Relaxed structures: amorphous C85Si9N6 at 3.176 g/cm³

A learned potential made each cell by melting and quenching, and DFT then relaxed it at 0 K.

A cell of the glass, at a fixed density (85 C, 6 N and 9 Si atoms), relaxed in r2SCAN+rVV10:
100
Lattice="8.9206 0 0 0 8.9206 0 0 0 8.9206" pbc="T T T"
C 0.587 3.896 0
C 5.614 5.857 0.132
N 8.235 4.332 0.164
C 8.733 7.01 0.3
C 4.932 1.329 0.434
C 2.416 0.958 0.517
C 4.268 3.724 0.464
C 6.353 8.209 0.463
C 3.817 0.248 0.647
Si 2.602 5.951 0.618
C 1.728 4.327 0.749
C 1.233 7.285 0.68
C 7.757 7.961 0.913
C 2.807 3.307 0.958
C 7.989 1.676 1.261
Si 8.149 5.574 1.35
C 5.271 3.417 1.494
C 6.31 5.591 1.453
C 1.679 1.433 1.816
C 5.304 1.984 1.832
C 0.26 2.077 1.84
C 5.644 8.083 1.863
C 4.136 8.343 1.904
C 6.059 4.28 2.119
C 3.437 6.934 2.105
C 1.24 7.759 2.09
C 7.833 8.35 2.198
C 6.766 1.586 2.31
C 2.746 2.474 2.392
C 5.812 6.612 2.464
C 1.364 0.222 2.64
C 6.588 0.045 2.732
N 4.468 6.22 2.789
C 4.163 1.756 2.902
N 8.725 5.34 2.944
C 0.101 8.272 2.941
C 2.249 7.216 3.044
C 8.883 2.635 3.072
C 3.821 0.185 3.248
C 7.436 2.526 3.42
C 6.677 3.928 3.471
C 6.708 6.401 3.619
C 2.371 8.691 3.634
N 2.483 4.686 3.684
C 2.294 3.244 3.765
Si 1.213 5.804 3.823
C 7.505 5.183 3.867
C 0.83 2.893 4.064
Si 3.835 5.629 4.212
C 6.25 8.638 4.248
C 4.586 2.41 4.251
C 8.572 7.956 4.35
C 4.617 8.571 4.476
C 7.051 7.4 4.584
C 5.676 3.588 4.657
C 7.552 2.048 4.889
C 3.257 2.732 4.899
C 1.868 8.778 5.099
C 6.73 0.786 5.234
C 0.235 2.39 5.337
C 3.887 7.396 5.299
C 0.382 8.527 5.317
C 4.808 4.647 5.407
C 7.925 5.314 5.408
Si 4.924 1.173 5.552
C 0.53 5.623 5.604
C 6.761 3.047 5.708
Si 1.979 1.612 5.846
C 2.582 7.708 5.78
C 6.931 6.419 5.939
C 3.78 3.626 6.109
C 7.711 4.102 6.248
C 1.213 4.4 6.235
C 5.488 5.737 6.344
C 8.668 0.04 6.522
C 7.342 0.354 6.485
C 0.112 3.43 6.491
C 4.645 6.965 6.469
C 2.392 3.876 6.716
C 0.674 6.533 6.798
C 1.855 7.193 6.899
C 4.643 2.484 7.01
C 6.183 2.496 7.067
C 7.211 6.884 7.342
C 1.998 2.576 7.499
C 6.738 1.151 7.597
N 0.41 0.23 7.695
C 4.705 7.608 7.676
C 5.48 5.05 7.765
C 8.482 6.721 7.788
C 0.578 2.855 7.869
Si 6.94 4.014 7.898
Si 1.905 8.44 8.325
N 3.719 8.367 8.313
C 5.961 7.171 8.378
Si 8.408 1.465 8.481
C 4.239 2.403 8.464
C 6.055 0.617 8.731
C 2.776 2.234 8.735
C 4.31 5.118 8.753

A cell of the glass, at a fixed density (85 C, 6 N and 9 Si atoms), relaxed in r2SCAN+rVV10:
100
Lattice="8.9206 0 0 0 8.9206 0 0 0 8.9206" pbc="T T T"
C 0.743 0.759 0.01
C 0.443 4.017 0.088
C 4.753 7.241 0.072
C 1.244 7.004 0.153
C 4.306 4.671 0.27
Si 6.91 5.797 0.303
C 8.356 0.937 0.516
C 3.018 1.609 0.556
N 1.762 3.923 0.601
C 8.529 4.937 0.621
C 3.77 6.25 0.551
C 5.532 8.156 0.739
C 1.79 0.993 0.925
C 5.28 2.42 1.255
C 4.043 1.643 1.449
C 4.898 3.975 1.558
C 0.707 6.843 1.579
C 8.163 0.673 1.845
C 0.124 5.611 1.783
C 3.497 6.513 1.969
N 6.429 5.881 2.067
C 1.612 0.741 2.247
C 6.209 4.459 2.202
C 5.838 8.38 2.183
Si 2.023 3.998 2.261
C 6.134 2.158 2.511
C 6.861 0.705 2.589
C 7.043 3.422 2.648
C 3.834 4.073 2.588
C 0.359 0.234 2.657
C 3.52 7.707 2.726
C 3.151 5.435 2.802
C 6.213 6.943 2.837
C 0.455 7.65 2.772
C 3.976 1.21 2.881
C 0.126 4.88 3.008
C 4.585 8.691 3.025
C 8.366 3.614 3.196
C 2.483 1.28 3.283
C 1.831 2.731 3.53
C 4.958 2.146 3.604
C 4.186 3.458 3.907
C 2.808 7.467 3.916
N 7.266 0.55 3.955
C 0.187 7.087 3.99
C 0.356 2.772 4.09
C 2.906 6.06 4.117
C 0.449 5.642 4.288
C 5.893 6.987 4.281
Si 0.022 0.906 4.515
C 5.207 8.324 4.484
N 5.041 4.397 4.642
C 2.15 0.859 4.654
C 2.812 3.151 4.651
C 6.233 0.407 4.897
C 1.847 5.583 4.939
C 5.449 1.723 4.974
Si 4.543 5.964 5
C 2.436 8.371 4.976
C 0.058 7.992 5.135
C 6.278 4.07 5.156
C 6.946 6.507 5.321
C 6.418 2.748 5.445
C 0.61 3.584 5.443
C 2.042 4.176 5.412
C 7.231 5.149 5.436
C 2.865 1.912 5.579
C 8.729 4.926 5.574
C 4.299 1.479 5.884
C 1.348 7.906 5.899
C 7.804 7.612 6
Si 4.004 8.514 6.01
C 1.64 6.47 6.207
C 8.632 1.565 6.273
C 6.84 8.794 6.26
C 7.346 2.358 6.436
C 4.146 6.609 6.645
C 0.676 2.63 6.713
C 0.509 5.582 6.794
C 7.492 1.007 7.042
C 2.089 2.042 6.95
Si 2.174 4.638 7.186
C 2.8 6.313 7.199
C 5.86 8.364 7.299
Si 1.65 0.272 7.395
C 5.007 7.266 7.547
C 7.575 3.295 7.554
Si 4.475 1.309 7.686
Si 8.753 6.989 7.728
N 3.304 8.854 7.656
C 8.884 3.316 7.857
C 3.073 2.406 8.192
C 6.318 3.446 8.252
C 5.643 4.632 8.431
C 7.149 0.978 8.554
C 2.99 3.836 8.614
C 2.487 6.592 8.635
C 6.535 8.507 8.621
C 5.92 2.075 8.766
N 7.466 7.351 8.798

A cell of the glass, at a fixed density (85 C, 6 N and 9 Si atoms), relaxed in r2SCAN+rVV10:
100
Lattice="8.9206 0 0 0 8.9206 0 0 0 8.9206" pbc="T T T"
C 2.197 1.937 0.101
C 8.529 1.766 0.373
Si 5.489 6.274 0.654
C 6.256 8.904 0.717
C 8.911 0.427 0.991
N 2.678 4.116 0.964
Si 2.591 5.735 1.037
C 8.465 4.805 1.131
C 8.107 7.173 1.137
C 7.466 3.727 1.284
N 4.008 6.71 1.403
Si 3.234 8.516 1.379
C 2.281 1.385 1.504
C 8.234 2.554 1.502
C 7.639 8.536 1.51
C 7.681 6.006 1.562
C 5.059 0.115 1.754
C 0.91 1.011 2.143
C 4.648 1.481 2.214
C 6.445 5.633 2.238
C 3.303 1.968 2.396
N 5.702 2.175 2.511
C 6.672 4.186 2.536
C 1.612 6.227 2.461
C 8.845 2.111 2.602
C 5.468 3.442 2.746
Si 0.694 4.652 2.682
Si 4.976 6.43 2.929
C 5.774 8.404 2.927
C 7.156 8.275 2.96
C 3.145 3.094 3.227
C 4.27 3.913 3.23
C 2.722 8.587 3.154
C 1.411 0.27 3.353
Si 0.793 7.407 3.549
N 4.082 5.215 3.616
C 8.395 2.561 3.816
C 1.978 3.797 3.827
C 7.94 7.473 3.848
C 7.488 3.806 3.924
Si 2.463 5.608 4.01
C 4.952 7.858 4.021
C 3.644 8.483 4.165
C 8.46 4.893 4.302
C 1.205 0.945 4.598
C 7.755 6.319 4.81
C 0.361 2.143 4.897
C 6.424 3.697 4.973
N 1.595 6.759 4.985
C 1.392 3.35 5.128
C 5.585 7.489 5.269
C 3.384 0.177 5.358
C 5.697 4.795 5.415
C 6.132 2.422 5.5
C 6.327 6.195 5.469
C 2.141 0.706 5.551
C 0.343 4.387 5.578
C 4.799 2.139 5.777
C 7.176 1.549 5.903
C 3.9 3.203 5.948
C 4.442 4.55 6.027
Si 0.423 6.155 6.076
C 4.472 0.728 6.178
C 8.538 2.141 6.212
C 6.914 0.267 6.278
C 2.435 2.938 6.31
C 5.568 8.589 6.269
C 2.008 1.463 6.739
C 8.64 3.6 6.721
C 3.716 5.625 6.721
C 7.852 8.499 7.055
C 0.559 1.438 7.163
Si 6.727 5.782 7.243
C 3.859 7.069 7.238
C 2.594 5.158 7.325
C 0.101 0.115 7.472
C 2.196 3.793 7.515
C 4.936 8.106 7.594
C 4.158 0.625 7.743
C 7.702 4.314 7.705
C 0.76 3.624 7.909
C 2.675 7.331 7.884
C 7.389 7.404 7.921
C 2.672 0.867 7.999
C 0.502 6.101 8.063
C 1.975 6.137 8.165
N 5.441 5.197 8.336
C 4.896 1.62 8.497
C 0.749 2.231 8.473
C 4.442 2.953 8.619
C 5.486 3.841 8.592
C 8.911 4.775 8.57
C 2.185 8.472 8.607
C 7.213 2.022 8.69
C 6.892 3.447 8.667
C 6.044 7.767 8.674
C 0.617 8.488 8.739
C 2.944 3.257 8.803
C 8.733 7.213 8.757
C 6.195 1.223 8.881

A cell of the glass, at a fixed density (85 C, 6 N and 9 Si atoms), relaxed in r2SCAN+rVV10:
100
Lattice="8.9206 0 0 0 8.9206 0 0 0 8.9206" pbc="T T T"
C 7.434 1.279 0.005
C 2.42 8.171 0.066
C 6.272 5.538 0.166
Si 2.367 3.556 0.262
C 0.938 4.652 0.252
C 2.195 6.642 0.265
C 5.029 2.095 0.639
C 5.768 3.208 0.804
C 8.56 4.575 0.868
C 6.406 8.203 0.912
C 7.373 0.458 1.244
C 8.203 3.177 1.161
C 4.824 8.316 1.213
N 8.79 8.858 1.357
Si 1.637 0.161 1.459
C 6.005 5.896 1.591
N 2.65 1.436 1.828
C 2.351 6.467 1.794
Si 4.379 1.007 1.928
C 6.705 3.395 1.929
C 6.787 7.118 1.878
C 0.141 7.632 1.912
C 2.929 3.871 1.988
C 8.172 6.68 2.025
Si 4.262 6.607 2.086
C 8.243 5.262 2.303
C 6.742 4.854 2.453
C 1.521 7.546 2.452
C 2.249 2.648 2.562
Si 0.388 2.816 2.618
C 2.424 5.143 2.606
C 6.999 1.022 2.655
C 3.888 4.777 2.725
C 6.751 2.37 3.015
C 6.644 7.556 3.307
C 0.123 4.548 3.37
N 0.157 1.389 3.491
N 4.564 1.149 3.606
N 3.966 7.38 3.628
C 6.82 8.905 3.64
C 1.532 4.96 3.787
C 4.726 4.478 3.948
C 6.227 5.073 3.887
C 1.22 7.427 3.862
C 2.479 2.609 4.036
Si 4.364 2.671 4.34
C 6.398 6.569 4.27
Si 3.53 8.903 4.266
C 0.849 0.83 4.403
C 6.757 2.745 4.429
C 1.522 6.226 4.583
C 8.47 4.247 4.689
C 0.659 8.341 4.729
C 2.157 1.348 4.767
C 1.875 3.803 4.769
C 7.023 4.221 4.899
C 6.668 0.374 4.995
Si 3.347 6.635 5.031
C 4.125 4.953 5.292
C 6.882 1.741 5.379
C 0.51 3.628 5.473
C 6.21 7.011 5.586
C 2.968 4.058 5.783
N 3.439 8.148 5.815
C 0.906 6.38 5.908
C 6.286 8.362 5.947
C 0.478 7.735 5.972
C 3.681 2.629 6.102
C 2.668 1.508 6.196
C 6.597 4.658 6.325
C 5.122 4.867 6.428
C 5.994 6.05 6.64
C 0.348 3.079 6.734
C 3.089 0.164 6.808
C 7.178 1.968 6.754
C 2.496 4.79 6.944
C 1.48 5.689 7.005
C 4.419 2.736 7.315
C 0.452 8.301 7.311
C 6.023 8.819 7.353
C 7.987 3.003 7.467
C 6.866 1.018 7.664
Si 1.488 1.994 7.657
C 4.695 4.131 7.672
C 7.162 4.206 7.656
C 1.791 8.714 7.738
C 4.32 0.355 7.803
C 3.371 4.668 8.125
C 5.844 6.563 8.073
C 8.197 7.621 8.059
C 4.483 1.762 8.251
C 4.397 6.903 8.342
C 6.642 7.816 8.32
C 1.048 5.933 8.418
C 8.575 6.4 8.398
C 5.855 4.164 8.608
C 3.428 6.037 8.6
C 7.704 5.262 8.72
C 4.012 8.255 8.836
C 8.219 2.387 8.851

A cell of the glass, at a fixed density (85 C, 6 N and 9 Si atoms), relaxed in r2SCAN+rVV10:
100
Lattice="8.9206 0 0 0 8.9206 0 0 0 8.9206" pbc="T T T"
C 2.74 2.348 0.102
N 1.51 7.721 0.104
C 2.723 8.576 0.139
C 4.106 2.624 0.348
C 7.047 3.943 0.342
C 1.619 4.74 0.524
C 5.332 1.665 0.628
C 0.193 5.086 0.565
C 6.308 5.365 0.591
C 4.975 0.225 0.827
C 4.907 4.916 0.924
C 3.781 6.012 1.039
C 7.079 7.853 1.014
C 8.371 8.658 1.021
C 8.498 5.974 1.436
C 3.541 8.697 1.432
C 7.066 6.25 1.536
C 7.255 3.135 1.629
C 2.466 5.284 1.644
C 6.271 1.979 1.841
C 5.975 8.551 1.812
C 4.004 7.258 1.908
C 8.734 0.564 2.062
C 0.597 1.853 2.207
C 4.912 4.201 2.221
C 1.976 1.894 2.297
C 0.329 6.684 2.288
C 8.586 3.046 2.379
C 2.81 0.663 2.523
C 6.081 3.275 2.503
Si 3.06 3.626 2.476
C 5.382 7.427 2.53
C 1.635 6.185 2.568
C 6.46 0.666 2.724
C 6.319 6.302 2.861
C 7.935 0.103 3.235
C 5.261 5.223 3.284
C 8.777 3.942 3.39
C 4.159 7.287 3.375
C 8.556 7.406 3.419
C 2.928 0.39 3.909
C 1.83 6.429 3.896
C 7.418 6.471 3.971
C 4.27 5.998 4.073
C 2.405 4.141 4.158
C 7.904 4.933 4.208
Si 5.643 1.273 4.347
N 4.726 2.642 4.321
Si 6.02 3.909 4.271
C 0.816 7.396 4.343
C 3.761 8.281 4.294
C 0.928 3.933 4.517
C 2.86 5.532 4.58
C 7.864 0.581 4.659
N 7.182 1.906 4.798
C 2.432 1.257 5.001
Si 3.246 2.839 5.015
C 0.115 5.023 5.147
C 1.034 1.556 5.398
C 0.533 2.798 5.421
C 7.013 7.075 5.374
C 0.978 8.167 5.419
Si 5.27 6.375 5.603
C 6.917 8.604 5.599
C 0.106 0.415 5.656
C 4.335 8.095 5.685
C 5.452 0.214 5.875
C 5.489 4.606 6.026
N 2.805 5.514 6.072
Si 7.762 2.819 6.156
C 0.296 5.851 6.171
C 1.963 7.67 6.346
C 1.663 6.204 6.626
C 7.973 6.581 6.592
N 3.235 2.956 6.677
C 3.255 8.12 6.733
C 7.851 0.159 6.752
Si 3.272 1.247 6.883
C 6.638 4.198 6.93
Si 3.93 4.443 7.039
C 5.152 0.817 7.304
C 7.141 5.577 7.32
C 7.551 1.488 7.531
C 8.008 7.877 7.612
C 6.09 1.838 8.082
C 3.773 7.803 8.118
C 8.846 1.816 8.171
C 6.081 3.426 8.178
C 0.821 0.834 8.33
C 6.47 6.177 8.304
C 5.157 8.511 8.333
Si 1.887 6.202 8.397
C 2.251 1.007 8.526
C 0.395 3.105 8.453
N 3.6 6.395 8.52
C 6.653 7.645 8.476
C 4.667 3.902 8.71
C 0.266 8.425 8.692
C 8.423 4.135 8.796
C 1.712 3.381 8.869
